Relaxed structures: Ibam Ba2ZnSb2(010) on Immm LiC(011)

1 cell of Ba2ZnSb2(010) on 4 of LiC(011), with [001] along [100]; the film is strained by +2.8% and −0.3% in the plane and −0.3% along its normal. The learned potential PET-MAD placed the film on the substrate, for up to three pairs of terminations. DFT then relaxed up to 6 Å on each side of the interface, with the rest of the substrate held and the rest of the film rigid, and the same atoms of each slab alone.

The interface (16 Ba, 48 C, 48 Li, 16 Sb and 8 Zn atoms), relaxed in r2SCAN+rVV10:
136
Lattice="-7.1636 0 0 0 -7.1802 0 0 0 60.48" pbc="T T F"
Li -3.582 -5.929 6.729
Li -0.001 -5.929 6.729
Li -5.373 -2.339 6.729
Li -1.791 -2.339 6.729
C -3.583 -3.839 7.108
C -0.001 -3.839 7.108
C -5.374 -0.249 7.108
C -1.792 -0.249 7.108
C -5.372 -6.547 7.991
C -1.79 -6.547 7.991
C -7.163 -2.957 7.991
C -3.581 -2.957 7.991
Li -5.369 -4.415 8.47
Li -1.788 -4.415 8.47
Li -7.16 -0.825 8.47
Li -3.578 -0.825 8.47
Li -5.374 -6.31 10.182
Li -1.793 -6.31 10.182
Li -3.583 -2.72 10.182
Li -0.002 -2.72 10.182
C -5.377 -4.161 10.661
C -1.795 -4.161 10.661
C -3.586 -0.571 10.661
C -0.004 -0.571 10.661
C -3.582 -6.912 11.585
C 0 -6.912 11.585
C -5.373 -3.322 11.585
C -1.791 -3.322 11.585
Li -3.582 -4.774 12.052
Li 0 -4.774 12.052
Li -5.373 -1.183 12.052
Li -1.791 -1.183 12.052
Li -3.582 -6.665 13.76
Li 0 -6.665 13.76
Li -5.373 -3.075 13.76
Li -1.791 -3.075 13.76
C -3.582 -4.527 14.227
C 0 -4.527 14.227
C -5.373 -0.936 14.227
C -1.791 -0.936 14.227
C -3.582 -3.688 15.157
C 0 -3.688 15.157
C -5.373 -0.098 15.157
C -1.791 -0.098 15.157
Li -5.373 -5.139 15.624
Li -1.791 -5.139 15.624
Li -3.582 -1.549 15.624
Li 0 -1.549 15.624
Li -5.373 -7.031 17.332
Li -1.791 -7.031 17.332
Li -3.582 -3.441 17.332
Li 0 -3.441 17.332
C -5.373 -4.892 17.799
C -1.791 -4.892 17.799
C -3.582 -1.302 17.799
C 0 -1.302 17.799
C -5.373 -4.053 18.728
C -1.791 -4.053 18.728
C -3.582 -0.463 18.728
C 0 -0.463 18.728
Li -3.582 -5.504 19.195
Li 0 -5.504 19.195
Li -5.373 -1.914 19.195
Li -1.791 -1.914 19.195
Li -5.373 -3.806 20.903
Li -1.791 -3.806 20.903
Li -3.582 -0.216 20.903
Li 0 -0.216 20.903
C -3.582 -5.257 21.37
C 0 -5.257 21.37
C -5.373 -1.667 21.37
C -1.791 -1.667 21.37
C -3.584 -4.442 22.314
C -0.001 -4.423 22.304
C -5.407 -0.818 22.289
C -1.761 -0.818 22.289
Li -3.584 -2.31 22.7
Li -5.39 -5.844 22.789
Li -1.778 -5.843 22.788
Li -0.001 -2.282 22.792
Li -3.592 -4.273 24.454
Li -0.005 -4.212 24.507
Li -5.452 -0.508 24.454
Li -1.721 -0.506 24.454
C -3.594 -2.213 24.804
C -5.417 -5.597 25.038
C -1.76 -5.595 25.034
C -0.007 -2.019 25.049
C -3.585 -1.14 25.435
C -5.237 -4.768 25.964
C -1.951 -4.77 25.96
C -0.012 -1.187 25.988
Li -1.897 -2.655 26.053
Li -5.287 -2.648 26.062
Li -3.584 -6.497 26.294
Li -0.011 -6.092 26.509
Ba -3.619 -4.346 28.746
Ba -0.042 -1.371 29.006
Sb -3.622 -0.689 29.134
Sb -0.039 -5.006 29.227
Zn -5.396 -6.39 30.767
Zn -1.849 -6.389 30.768
Sb -3.623 -4.928 32.305
Sb -0.042 -0.686 32.374
Ba -0.041 -4.311 32.691
Ba -3.624 -1.346 32.663
Ba -3.628 -4.963 35.894
Ba -0.045 -0.697 35.895
Sb -0.047 -4.294 36.267
Sb -3.628 -1.365 36.267
Zn -5.417 -2.833 37.824
Zn -1.839 -2.828 37.823
Sb -3.627 -4.294 39.38
Sb -0.046 -1.366 39.379
Ba -0.047 -4.963 39.752
Ba -3.628 -0.696 39.752
Ba -3.627 -4.287 42.961
Ba -0.046 -1.373 42.96
Sb -0.047 -4.955 43.333
Sb -3.628 -0.704 43.333
Zn -5.42 -6.418 44.889
Zn -1.836 -6.423 44.89
Sb -3.628 -4.956 46.446
Sb -0.045 -0.704 46.447
Ba -0.046 -4.286 46.818
Ba -3.628 -1.373 46.818
Ba -3.62 -4.976 49.983
Ba -0.044 -0.674 49.982
Sb -0.04 -4.287 50.389
Sb -3.622 -1.361 50.388
Zn -5.415 -2.82 51.893
Zn -1.833 -2.822 51.896
Sb -3.623 -4.285 53.455
Sb -0.041 -1.352 53.456
Ba -0.04 -4.889 53.795
Ba -3.625 -0.754 53.796

The strained slab of Ibam Ba2ZnSb2(010) alone (16 Ba, 16 Sb and 8 Zn atoms), relaxed in r2SCAN+rVV10:
40
Lattice="-7.1636 0 0 0 -7.1802 0 0 0 38.4" pbc="T T F"
Ba -3.642 -4.324 6.779
Ba -0.059 -1.271 6.779
Sb -0.059 -4.908 7.064
Sb -3.641 -0.686 7.063
Zn -5.432 -6.387 8.627
Zn -1.85 -6.388 8.626
Sb -3.641 -4.921 10.178
Sb -0.06 -0.675 10.178
Ba -0.06 -4.268 10.532
Ba -3.641 -1.329 10.531
Ba -3.648 -4.937 13.738
Ba -0.066 -0.671 13.739
Sb -0.067 -4.268 14.111
Sb -3.649 -1.339 14.111
Zn -5.438 -2.807 15.668
Zn -1.859 -2.802 15.667
Sb -3.648 -4.268 17.225
Sb -0.067 -1.34 17.224
Ba -0.067 -4.938 17.596
Ba -3.649 -0.67 17.597
Ba -3.648 -4.261 20.806
Ba -0.067 -1.347 20.805
Sb -0.068 -4.929 21.177
Sb -3.649 -0.678 21.178
Zn -5.441 -6.392 22.734
Zn -1.856 -6.397 22.735
Sb -3.648 -4.93 24.29
Sb -0.066 -0.678 24.291
Ba -0.067 -4.26 24.663
Ba -3.649 -1.347 24.663
Ba -3.641 -4.95 27.828
Ba -0.065 -0.648 27.826
Sb -0.061 -4.261 28.234
Sb -3.642 -1.335 28.233
Zn -5.436 -2.794 29.737
Zn -1.854 -2.796 29.741
Sb -3.644 -4.259 31.3
Sb -0.062 -1.326 31.3
Ba -0.06 -4.863 31.64
Ba -3.646 -0.728 31.64
